Relaxed structures: C2/c Bi2Se3O10(11-1) on P42/mnm MgF2(100)

1 cell of Bi2Se3O10(11-1) on 6 of MgF2(100), with [1-10] along [001]; the film is strained by +4.5% and −0.1% in the plane and −0.6% along its normal. The learned potential PET-MAD placed the film on the substrate, for up to three pairs of terminations. DFT then relaxed up to 6 Å on each side of the interface, with the rest of the substrate held and the rest of the film rigid, and the same atoms of each slab alone.

The interface (16 Bi, 96 F, 48 Mg, 80 O and 24 Se atoms), relaxed in r2SCAN+rVV10:
264
Lattice="-9.08 0 0 -3.0267 -9.1727 0 0 0 56" pbc="T T F"
F -9.081 -7.535 7.336
F -6.054 -7.535 7.336
F -3.028 -7.535 7.336
F -9.081 -2.948 7.336
F -6.054 -2.948 7.336
F -3.028 -2.948 7.336
Mg -10.594 -6.936 8.319
Mg -7.567 -6.936 8.319
Mg -4.541 -6.936 8.319
Mg -7.567 -2.35 8.319
Mg -4.541 -2.35 8.319
Mg -1.514 -2.35 8.319
F -9.08 -5.865 9.165
F -6.054 -5.865 9.165
F -3.027 -5.865 9.165
F -9.08 -1.279 9.165
F -6.054 -1.279 9.165
F -3.027 -1.279 9.165
F -10.594 -8.22 9.778
F -7.567 -8.22 9.778
F -4.541 -8.22 9.778
F -7.567 -3.634 9.778
F -4.541 -3.634 9.778
F -1.514 -3.634 9.778
Mg -9.081 -9.17 10.656
Mg -6.054 -9.17 10.656
Mg -3.028 -9.17 10.656
Mg -9.081 -4.583 10.656
Mg -6.054 -4.583 10.656
Mg -3.028 -4.583 10.656
F -10.594 -5.513 11.545
F -7.567 -5.513 11.545
F -4.54 -5.513 11.545
F -7.567 -0.927 11.545
F -4.54 -0.927 11.545
F -1.514 -0.927 11.545
F -9.08 -7.798 12.066
F -6.053 -7.798 12.066
F -3.027 -7.798 12.066
F -9.08 -3.212 12.066
F -6.053 -3.212 12.066
F -3.027 -3.212 12.066
Mg -10.593 -6.88 12.966
Mg -7.567 -6.88 12.966
Mg -4.54 -6.88 12.966
Mg -7.567 -2.293 12.966
Mg -4.54 -2.293 12.966
Mg -1.513 -2.293 12.966
F -9.08 -5.975 13.871
F -6.053 -5.975 13.871
F -3.027 -5.975 13.871
F -9.08 -1.388 13.871
F -6.053 -1.388 13.871
F -3.027 -1.388 13.871
F -10.593 -8.268 14.354
F -7.567 -8.268 14.354
F -4.54 -8.268 14.354
F -7.567 -3.682 14.354
F -4.54 -3.682 14.354
F -1.513 -3.682 14.354
Mg -9.08 -4.586 15.259
Mg -6.053 -4.586 15.259
Mg -3.027 -4.586 15.259
Mg -6.053 0 15.259
Mg -3.027 0 15.259
Mg 0 0 15.259
F -10.593 -5.491 16.164
F -7.567 -5.491 16.164
F -4.54 -5.491 16.164
F -7.567 -0.905 16.164
F -4.54 -0.905 16.164
F -1.513 -0.905 16.164
F -9.08 -7.784 16.648
F -6.053 -7.784 16.648
F -3.027 -7.784 16.648
F -9.08 -3.198 16.648
F -6.053 -3.198 16.648
F -3.027 -3.198 16.648
Mg -10.593 -6.88 17.552
Mg -7.567 -6.88 17.552
Mg -4.54 -6.88 17.552
Mg -7.567 -2.293 17.552
Mg -4.54 -2.293 17.552
Mg -1.513 -2.293 17.552
F -9.08 -5.975 18.457
F -6.053 -5.975 18.457
F -3.027 -5.975 18.457
F -9.08 -1.388 18.457
F -6.053 -1.388 18.457
F -3.027 -1.388 18.457
F -10.593 -8.268 18.941
F -7.567 -8.268 18.941
F -4.54 -8.268 18.941
F -7.567 -3.682 18.941
F -4.54 -3.682 18.941
F -1.513 -3.682 18.941
Mg -9.08 -4.586 19.846
Mg -6.053 -4.586 19.846
Mg -3.027 -4.586 19.846
Mg -6.053 0 19.846
Mg -3.027 0 19.846
Mg 0 0 19.846
F -10.59 -5.495 20.717
F -7.57 -5.503 20.718
F -4.542 -5.495 20.709
F -7.563 -0.931 20.778
F -4.544 -0.916 20.769
F -1.512 -0.935 20.779
F -9.077 -7.772 21.219
F -6.046 -7.79 21.242
F -3.038 -7.802 21.268
F -9.081 -3.244 21.301
F -6.073 -3.223 21.279
F -3.008 -3.224 21.276
Mg -7.562 -6.863 22.13
Mg -10.581 -6.827 22.121
Mg -4.562 -6.814 22.133
Mg -7.578 -2.351 22.215
Mg -1.504 -2.354 22.231
Mg -4.539 -2.307 22.162
F -9.05 -5.949 23.035
F -6.088 -5.877 22.972
F -3.031 -5.91 22.956
F -9.065 -1.352 23.07
F -6.072 -1.417 23.123
F -3.019 -1.388 23.081
F -10.528 -8.209 23.489
F -4.542 -3.68 23.52
F -7.561 -8.205 23.553
F -4.59 -8.121 23.601
F -1.45 -3.66 23.752
F -7.665 -3.644 23.771
Mg -3.01 -9.036 24.292
Mg -3.055 -4.661 24.502
Mg -6.046 -4.575 24.482
Mg -6.051 -0.015 24.463
Mg -3.022 -0.037 24.464
Mg -9.084 -4.865 24.677
F -10.713 -5.816 25.197
F -4.592 -5.524 25.302
F -7.384 -5.646 25.448
F -1.389 -0.658 25.354
F -4.542 -0.515 25.477
F -7.657 -0.337 25.555
O -3.204 -3.114 25.926
O -5.955 -3.101 26.032
O -9.245 -4.229 26.669
Se -4.541 -2.99 26.887
Bi -9.178 -1.906 27.201
O -4.916 -7.098 27.658
Se -10.605 -4.668 27.656
O -4.501 -1.665 27.847
O -4.536 -4.293 27.925
Bi -6.43 -5.643 27.976
O -1.579 -0.49 28.021
O -7.547 -7.61 28.247
O -1.534 -3.094 28.396
Se -4.187 -8.168 28.785
O -9.86 -5.621 28.844
O -8.079 -1.478 29.01
Se -8.701 -8.055 29.387
Bi -3.177 -1.442 29.844
O -5.27 -8.415 30.057
O -5.53 -5.578 30.092
O -8.131 -3.872 30.103
O -4.976 -0.21 30.184
O -2.989 -4.491 30.396
O -8.327 -6.889 30.649
Se -8.049 -2.227 30.561
O -5.083 -2.925 30.67
O -11.325 -7.381 30.833
Se -4.546 -4.46 30.902
Bi -9.696 -5.217 31.06
O -9.703 -1.992 31.105
O -3.155 -1.044 32.132
Bi -6.225 -7.077 32.287
Se -11.509 -7.896 32.38
O -4.719 -4.966 32.46
O -7.882 -0.244 32.642
O -7.78 -5.51 32.792
O -3.999 -8.065 32.869
Se -4.733 -0.925 32.886
O -8.172 -2.986 33.031
O -7.706 -8.448 33.344
O -10.737 -6.719 33.258
Bi -0.829 -1.65 33.389
O -1.807 -3.728 33.482
Se -7.374 -4.211 33.908
O -4.347 -1.798 34.3
O -5.843 -6.55 34.391
Se -2.823 -4.14 34.783
O -8.397 -4.622 35.204
O -5.519 -9.075 35.342
Bi -9.372 -6.703 35.296
O -8.543 -1.635 35.422
O -2.021 -5.363 35.657
Se -5.463 -7.426 35.804
O -6.204 -0.288 35.826
O -2.417 -2.84 35.897
O -11.403 -8.108 36.04
O -5.5 -3.385 36.222
Se -7.777 -0.456 36.301
Bi -3.971 -1.274 36.406
O -7.046 -7.31 36.554
O -9.405 -6.263 37.523
Bi -9.449 -3.123 37.677
Se -5.653 -3.942 37.771
O -7.943 -1.012 37.85
O -5.052 -5.463 38.032
O -1.923 -1.556 38.183
Se -10.984 -6.144 38.277
O -7.223 -4.111 38.259
O -5.343 -8.205 38.422
O -4.881 -2.765 38.648
O -1.85 -4.494 38.735
Bi -7.079 -6.869 38.78
O -8.057 -8.947 38.872
Se -1.518 -0.257 39.298
O -10.598 -7.017 39.69
O -9.067 -2.596 39.781
Se -6.047 -0.187 40.173
O -2.541 -0.668 40.594
O -8.743 -5.121 40.732
Bi -3.516 -2.749 40.686
O -5.713 -6.854 40.812
O -5.245 -1.41 41.047
O -3.375 -5.507 41.216
Se -8.687 -3.472 41.195
O -8.668 -8.059 41.287
O -5.548 -4.154 41.431
O -11.75 -8.604 41.613
Se -4.948 -5.675 41.692
Bi -10.222 -6.492 41.797
O -1.19 -3.356 41.945
O -3.621 -2.325 42.909
Bi -6.618 -8.353 43.038
Se -8.871 -0.02 43.141
O -5.12 -6.222 43.234
O -8.081 -6.752 43.426
O -8.219 -1.497 43.395
Se -5.242 -2.153 43.558
O -1.345 -0.106 43.654
O -8.687 -4.352 43.824
O -11.03 -8.013 44.01
O -5.149 -0.534 44.071
Bi -1.283 -2.992 44.279
O -2.326 -4.953 44.446
Se -7.844 -5.564 44.683
O -4.957 -3.039 45.005
O -6.272 -7.908 45.194
Se -3.416 -5.425 45.692
O -8.936 -6.128 45.82
Bi -10.127 -8.066 46.027
O -2.829 -1.321 46.056
O -9.109 -2.985 46.268
O -2.565 -6.653 46.546
O -6.786 -1.616 46.468
Se -6.022 -8.835 46.592
O -8.968 -0.282 46.595
O -3.229 -4.161 46.806
Bi -4.591 -2.316 46.978
Se -8.35 -1.762 47.082
O -7.599 -9.08 47.19
O -8.339 -1.994 48.668

The strained slab of C2/c Bi2Se3O10(11-1) alone (16 Bi, 80 O and 24 Se atoms), relaxed in r2SCAN+rVV10:
120
Lattice="-9.08 0 0 -3.0267 -9.1727 0 0 0 38.4" pbc="T T F"
O -4.207 -2.554 7.654
O -6.613 -2.873 8.93
O -8.947 -4.438 9.002
Se -4.955 -2.682 9.061
Bi -8.92 -2.122 9.197
Se -10.513 -4.735 9.632
O -4.823 -6.952 9.689
O -1.364 -0.39 9.658
O -4.52 -4.101 9.868
O -4.654 -1.415 10.089
Bi -6.329 -5.516 10.17
O -1.592 -3.092 10.181
O -7.516 -7.486 10.39
Se -4.041 -8.194 10.599
O -10.192 -5.669 11.005
O -8.212 -1.486 11.099
Se -8.629 -8.018 11.516
O -5.093 -8.528 11.911
Bi -3.122 -1.368 11.887
O -8.218 -3.91 12.132
O -5.468 -5.558 12.191
O -4.772 -0.039 12.422
O -3.009 -4.316 12.529
Se -8.113 -2.282 12.627
O -8.377 -6.818 12.758
O -5.197 -2.9 12.796
O -11.332 -7.359 12.936
Se -4.561 -4.385 13.031
Bi -9.82 -5.223 13.157
O -9.748 -2.061 13.21
O -3.149 -1.059 14.226
Bi -6.219 -7.092 14.381
Se -11.503 -7.911 14.474
O -4.713 -4.981 14.553
O -7.876 -0.259 14.736
O -7.773 -5.525 14.886
O -3.993 -8.08 14.962
Se -4.727 -0.94 14.98
O -8.166 -3.001 15.125
O -7.7 -8.463 15.438
O -10.731 -6.734 15.352
Bi -0.823 -1.665 15.483
O -1.801 -3.743 15.575
Se -7.368 -4.226 16.002
O -4.341 -1.813 16.393
O -5.837 -6.565 16.484
Se -2.817 -4.155 16.877
O -8.391 -4.637 17.297
O -5.513 -9.089 17.435
Bi -9.366 -6.718 17.389
O -8.537 -1.649 17.516
O -2.015 -5.378 17.751
Se -5.457 -7.441 17.898
O -6.199 -0.303 17.919
O -2.411 -2.855 17.991
O -11.398 -8.122 18.134
O -5.494 -3.4 18.316
Se -7.771 -0.471 18.395
Bi -3.965 -1.288 18.5
O -7.04 -7.325 18.648
O -9.399 -6.278 19.616
Bi -9.443 -3.138 19.771
Se -5.647 -3.957 19.865
O -7.937 -1.027 19.944
O -5.046 -5.478 20.126
O -1.917 -1.571 20.276
Se -10.978 -6.158 20.371
O -7.217 -4.126 20.353
O -5.337 -8.22 20.516
O -4.875 -2.78 20.742
O -1.844 -4.509 20.829
Bi -7.073 -6.884 20.874
O -8.051 -8.962 20.966
Se -1.512 -0.272 21.392
O -10.592 -7.032 21.784
O -9.061 -2.611 21.875
Se -6.041 -0.201 22.267
O -2.535 -0.683 22.688
O -8.737 -5.136 22.826
Bi -3.51 -2.764 22.78
O -5.707 -6.868 22.906
O -5.239 -1.425 23.141
O -3.369 -5.522 23.31
Se -8.681 -3.487 23.288
O -8.662 -8.074 23.381
O -5.542 -4.169 23.524
O -11.744 -8.619 23.706
Se -4.942 -5.689 23.786
Bi -10.216 -6.507 23.89
O -1.184 -3.371 24.038
O -3.615 -2.34 25.003
Bi -6.612 -8.368 25.132
Se -8.865 -0.035 25.235
O -5.114 -6.237 25.328
O -8.075 -6.766 25.52
O -8.213 -1.512 25.489
Se -5.236 -2.168 25.652
O -1.339 -0.121 25.747
O -8.681 -4.367 25.918
O -11.024 -8.028 26.104
O -5.143 -0.549 26.164
Bi -1.277 -3.007 26.373
O -2.32 -4.968 26.54
Se -7.838 -5.579 26.776
O -4.951 -3.054 27.099
O -6.266 -7.923 27.288
Se -3.41 -5.439 27.785
O -8.93 -6.142 27.914
Bi -10.121 -8.081 28.121
O -2.823 -1.336 28.15
O -9.103 -2.999 28.362
O -2.559 -6.668 28.64
O -6.78 -1.631 28.561
Se -6.016 -8.85 28.686
O -8.962 -0.297 28.689
O -3.223 -4.176 28.9
Bi -4.585 -2.331 29.072
Se -8.344 -1.777 29.176
O -7.593 -9.095 29.284
O -8.333 -2.008 30.762

The interface (16 Bi, 96 F, 48 Mg, 80 O and 24 Se atoms), relaxed in r2SCAN+rVV10:
264
Lattice="-9.08 0 0 -3.0267 -9.1727 0 0 0 56" pbc="T T F"
F -9.081 -7.535 7.275
F -6.054 -7.535 7.275
F -3.028 -7.535 7.275
F -9.081 -2.948 7.275
F -6.054 -2.948 7.275
F -3.028 -2.948 7.275
Mg -10.594 -6.936 8.258
Mg -7.567 -6.936 8.258
Mg -4.541 -6.936 8.258
Mg -7.567 -2.35 8.258
Mg -4.541 -2.35 8.258
Mg -1.514 -2.35 8.258
F -9.08 -5.865 9.104
F -6.054 -5.865 9.104
F -3.027 -5.865 9.104
F -9.08 -1.279 9.104
F -6.054 -1.279 9.104
F -3.027 -1.279 9.104
F -10.594 -8.22 9.717
F -7.567 -8.22 9.717
F -4.541 -8.22 9.717
F -7.567 -3.634 9.717
F -4.541 -3.634 9.717
F -1.514 -3.634 9.717
Mg -9.081 -9.17 10.595
Mg -6.054 -9.17 10.595
Mg -3.028 -9.17 10.595
Mg -9.081 -4.583 10.595
Mg -6.054 -4.583 10.595
Mg -3.028 -4.583 10.595
F -10.594 -5.513 11.484
F -7.567 -5.513 11.484
F -4.54 -5.513 11.484
F -7.567 -0.927 11.484
F -4.54 -0.927 11.484
F -1.514 -0.927 11.484
F -9.08 -7.798 12.005
F -6.053 -7.798 12.005
F -3.027 -7.798 12.005
F -9.08 -3.212 12.005
F -6.053 -3.212 12.005
F -3.027 -3.212 12.005
Mg -10.593 -6.88 12.905
Mg -7.567 -6.88 12.905
Mg -4.54 -6.88 12.905
Mg -7.567 -2.293 12.905
Mg -4.54 -2.293 12.905
Mg -1.513 -2.293 12.905
F -9.08 -5.975 13.81
F -6.053 -5.975 13.81
F -3.027 -5.975 13.81
F -9.08 -1.388 13.81
F -6.053 -1.388 13.81
F -3.027 -1.388 13.81
F -10.593 -8.268 14.293
F -7.567 -8.268 14.293
F -4.54 -8.268 14.293
F -7.567 -3.682 14.293
F -4.54 -3.682 14.293
F -1.513 -3.682 14.293
Mg -9.08 -4.586 15.198
Mg -6.053 -4.586 15.198
Mg -3.027 -4.586 15.198
Mg -6.053 0 15.198
Mg -3.027 0 15.198
Mg 0 0 15.198
F -10.593 -5.491 16.103
F -7.567 -5.491 16.103
F -4.54 -5.491 16.103
F -7.567 -0.905 16.103
F -4.54 -0.905 16.103
F -1.513 -0.905 16.103
F -9.08 -7.784 16.587
F -6.053 -7.784 16.587
F -3.027 -7.784 16.587
F -9.08 -3.198 16.587
F -6.053 -3.198 16.587
F -3.027 -3.198 16.587
Mg -10.593 -6.88 17.491
Mg -7.567 -6.88 17.491
Mg -4.54 -6.88 17.491
Mg -7.567 -2.293 17.491
Mg -4.54 -2.293 17.491
Mg -1.513 -2.293 17.491
F -9.08 -5.975 18.396
F -6.053 -5.975 18.396
F -3.027 -5.975 18.396
F -9.08 -1.388 18.396
F -6.053 -1.388 18.396
F -3.027 -1.388 18.396
F -10.593 -8.268 18.88
F -7.567 -8.268 18.88
F -4.54 -8.268 18.88
F -7.567 -3.682 18.88
F -4.54 -3.682 18.88
F -1.513 -3.682 18.88
Mg -9.08 -4.586 19.785
Mg -6.053 -4.586 19.785
Mg -3.027 -4.586 19.785
Mg -6.053 0 19.785
Mg -3.027 0 19.785
Mg 0 0 19.785
F -10.586 -5.455 20.713
F -7.568 -5.492 20.671
F -4.548 -5.489 20.654
F -7.557 -0.919 20.727
F -4.549 -0.919 20.734
F -1.511 -0.934 20.7
F -2.978 -7.747 21.142
F -9.091 -7.75 21.181
F -6.077 -7.774 21.158
F -9.043 -3.22 21.201
F -3.082 -3.233 21.194
F -6.05 -3.237 21.262
Mg -4.543 -6.853 22.007
Mg -10.565 -6.798 22.14
Mg -7.596 -6.845 22.078
Mg -1.512 -2.398 22.075
Mg -7.549 -2.3 22.16
Mg -4.556 -2.339 22.177
F -3.085 -5.975 22.966
F -6.086 -5.948 22.955
F -2.989 -1.451 22.973
F -9.109 -1.425 23.021
F -9.022 -5.9 23.071
F -6.025 -1.366 23.113
F -4.461 -8.304 23.267
F -10.503 -8.179 23.511
F -7.498 -8.213 23.492
F -1.667 -3.75 23.481
F -7.596 -3.651 23.602
F -4.602 -3.626 23.766
Mg -2.925 -0.001 24.155
Mg -11.995 -9.139 24.267
Mg -3.139 -4.809 24.537
Mg -6.167 -4.707 24.47
Mg -8.952 -9.133 24.569
Mg -9.215 -4.486 24.607
F -4.738 -5.75 25.194
F -10.662 -5.546 25.288
F -4.181 -0.685 25.411
F -7.568 -0.623 25.397
F -1.437 -0.006 25.465
O -9.747 -2.754 25.655
F -7.62 -4.884 25.796
O -8.673 -7.775 26.037
Se -9.42 -1.992 27.068
O -3.504 -4.576 27.222
Bi -5.821 -8.496 27.434
Se -9.464 -7.825 27.487
O -3.691 -7.392 27.621
O -1.882 -1.431 27.685
O -9.664 -6.187 27.841
O -5.796 -6.021 27.953
Se -4.13 -5.83 28.057
O -6.59 -2.835 28.068
O -9.456 -3.344 28.199
O -7.992 -8.167 28.502
Bi -8.031 -4.946 28.621
Bi -2.431 -3.277 29.546
O -5.639 -8.868 29.584
O -3.706 -5.533 29.626
Se -6.283 -2.325 29.597
O -4.666 -2.141 29.886
O -6.912 -0.848 29.981
Se -1.017 -0.081 30.242
O -9.836 -4.699 30.282
O -9.752 -7.317 30.471
O -6.982 -3.506 30.55
Bi -8.002 -8.612 30.726
O -1.166 -1.716 30.653
O -7.025 -6.509 30.914
Se -10.458 -6.023 31.295
O -4.269 -8.441 31.699
O -2.924 -3.709 31.75
Se -5.909 -6.159 32.159
O -9.415 -5.678 32.58
Bi -8.44 -3.597 32.672
O -3.213 -1.225 32.718
O -9.269 -8.665 32.799
O -6.711 -4.936 33.033
Se -3.269 -2.874 33.181
O -8.581 -0.839 33.202
O -6.315 -7.459 33.273
O -6.409 -2.192 33.416
O -3.232 -6.915 33.599
Se -7.008 -0.671 33.678
Bi -4.761 -9.026 33.783
O -1.686 -2.99 33.931
O -8.407 -4.037 34.899
Bi -8.364 -7.177 35.054
Se -3.079 -6.357 35.147
O -6.843 -0.115 35.227
O -3.68 -4.837 35.409
O -6.809 -8.743 35.559
O -10.589 -6.189 35.636
Se -6.828 -4.156 35.654
O -3.39 -2.095 35.799
O -3.851 -7.534 36.025
O -6.883 -5.806 36.112
Bi -1.653 -3.43 36.156
O -0.675 -1.352 36.249
Se -4.187 -0.87 36.675
O -7.214 -3.283 37.067
O -8.745 -7.704 37.158
Se -8.738 -0.941 37.55
O -3.164 -0.459 37.971
Bi -5.216 -7.551 38.063
O -9.069 -5.179 38.109
O -3.019 -3.446 38.189
O -3.487 -8.89 38.424
Se -9.125 -6.828 38.571
O -5.357 -4.793 38.593
O -9.144 -2.24 38.664
O -3.185 -6.146 38.807
O -6.062 -1.696 38.989
Se -3.784 -4.625 39.069
Bi -7.59 -3.807 39.173
O -7.542 -6.944 39.321
O -5.183 -7.99 40.29
Bi -2.113 -1.958 40.445
Se -5.908 -1.139 40.538
O -3.619 -4.069 40.617
O -9.536 -8.791 40.8
O -9.638 -3.525 40.95
Se -3.604 -8.11 41.044
O -4.339 -0.97 41.026
O -9.246 -6.048 41.189
O -6.681 -2.316 41.416
Bi -7.509 -7.384 41.547
O -0.632 -0.587 41.502
O -6.531 -5.306 41.639
Se -10.043 -4.824 42.066
O -3.961 -7.284 42.476
O -2.587 -2.514 42.536
Se -5.51 -4.893 42.92
O -8.94 -4.445 43.308
Bi -8.004 -2.298 43.459
O -8.958 -7.503 43.574
O -2.684 -0.064 43.587
O -6.34 -3.722 43.832
O -5.998 -6.234 43.977
Se -2.84 -1.706 43.997
O -11.267 -8.839 44.281
O -6.003 -0.97 44.251
O -2.989 -5.48 44.513
Se -9.651 -8.646 44.577
O -1.245 -2.078 44.649
Bi -4.423 -7.738 44.714
Bi -7.865 -5.979 45.436
O -8.088 -2.655 45.676
O -9.351 -8.053 46.075
O -6.469 -7.538 46.079
Se -2.658 -5.133 46.092
O -10.07 -4.888 46.313
O -3.16 -3.579 46.48
O -2.078 -0.416 46.574
O -6.768 -4.688 46.836
Bi -1.059 -2.485 46.813
O -3.286 -6.308 47.003
Se -6.879 -2.995 46.981
Se -6.527 -8.848 47.331
O -7.973 -2.732 48.189
O -6.025 -8.159 48.692

The strained slab of C2/c Bi2Se3O10(11-1) alone (16 Bi, 80 O and 24 Se atoms), relaxed in r2SCAN+rVV10:
120
Lattice="-9.08 0 0 -3.0267 -9.1727 0 0 0 38.4" pbc="T T F"
O -9.822 -2.684 7.631
O -7.953 -8.178 8.133
Se -9.417 -2.061 9.047
Se -9.07 -7.966 9.325
O -3.571 -4.638 9.383
Bi -5.814 -8.473 9.506
O -9.222 -6.284 9.51
O -3.687 -7.386 9.844
O -1.828 -1.417 9.766
O -5.867 -6.095 10.011
O -9.507 -3.449 10.225
O -6.61 -2.907 10.248
Se -4.201 -5.846 10.256
O -7.862 -8.31 10.636
Bi -8.1 -4.981 10.88
Bi -2.439 -3.219 11.581
O -5.632 -8.882 11.676
Se -6.297 -2.322 11.745
O -3.887 -5.515 11.839
O -4.68 -2.125 12.029
O -6.911 -0.829 12.086
O -9.938 -4.732 12.347
Se -1.008 -0.079 12.318
O -9.63 -7.247 12.48
O -6.987 -3.47 12.745
O -1.151 -1.725 12.717
Bi -7.95 -8.649 12.851
O -7.016 -6.511 13.013
Se -10.446 -6.069 13.396
O -4.266 -8.452 13.786
O -2.916 -3.68 13.844
Se -5.906 -6.141 14.252
O -9.412 -5.659 14.673
Bi -8.437 -3.579 14.765
O -3.211 -1.207 14.811
O -9.267 -8.647 14.891
O -6.708 -4.918 15.126
Se -3.266 -2.856 15.273
O -8.578 -0.821 15.295
O -6.312 -7.441 15.366
O -6.406 -2.174 15.509
O -3.23 -6.897 15.691
Se -7.005 -0.653 15.771
Bi -4.758 -9.008 15.875
O -1.684 -2.972 16.023
O -8.404 -4.019 16.992
Bi -8.361 -7.158 17.147
Se -3.076 -6.339 17.24
O -6.84 -0.097 17.319
O -3.677 -4.819 17.502
O -6.806 -8.725 17.652
O -10.587 -6.17 17.728
Se -6.825 -4.138 17.746
O -3.387 -2.076 17.891
O -3.848 -7.516 18.117
O -6.88 -5.788 18.204
Bi -1.65 -3.412 18.249
O -0.672 -1.334 18.341
Se -4.184 -0.852 18.767
O -7.211 -3.265 19.159
O -8.743 -7.686 19.25
Se -8.736 -0.922 19.642
O -3.161 -0.441 20.063
Bi -5.213 -7.533 20.155
O -9.066 -5.161 20.201
O -3.016 -3.428 20.282
O -3.484 -8.872 20.517
Se -9.122 -6.81 20.664
O -5.354 -4.775 20.685
O -9.141 -2.222 20.757
O -3.182 -6.128 20.9
O -6.059 -1.678 21.082
Se -3.781 -4.607 21.161
Bi -7.587 -3.789 21.266
O -7.54 -6.926 21.414
O -5.18 -7.972 22.382
Bi -2.11 -1.94 22.537
Se -5.906 -1.12 22.631
O -3.616 -4.051 22.71
O -9.533 -8.773 22.892
O -9.635 -3.506 23.042
Se -3.601 -8.092 23.137
O -4.336 -0.952 23.119
O -9.243 -6.03 23.282
O -6.678 -2.297 23.508
Bi -7.506 -7.366 23.64
O -0.629 -0.569 23.595
O -6.528 -5.288 23.732
Se -10.04 -4.805 24.158
O -3.958 -7.266 24.568
O -2.584 -2.496 24.629
Se -5.507 -4.875 25.013
O -8.937 -4.427 25.4
Bi -8.002 -2.28 25.552
O -8.955 -7.485 25.666
O -2.682 -0.046 25.68
O -6.337 -3.704 25.924
O -5.995 -6.216 26.07
Se -2.837 -1.688 26.09
O -6 -0.952 26.343
O -11.264 -8.82 26.374
O -2.986 -5.462 26.606
Se -9.648 -8.627 26.67
O -1.242 -2.059 26.742
Bi -4.421 -7.72 26.806
Bi -7.862 -5.961 27.529
O -8.085 -2.637 27.769
O -9.348 -8.035 28.168
O -6.467 -7.52 28.172
Se -2.655 -5.115 28.184
O -10.067 -4.87 28.405
O -3.157 -3.561 28.572
O -2.075 -0.398 28.666
O -6.766 -4.67 28.928
Bi -1.056 -2.467 28.906
O -3.283 -6.29 29.096
Se -6.876 -2.977 29.073
Se -6.524 -8.83 29.424
O -7.97 -2.713 30.282
O -6.022 -8.141 30.785
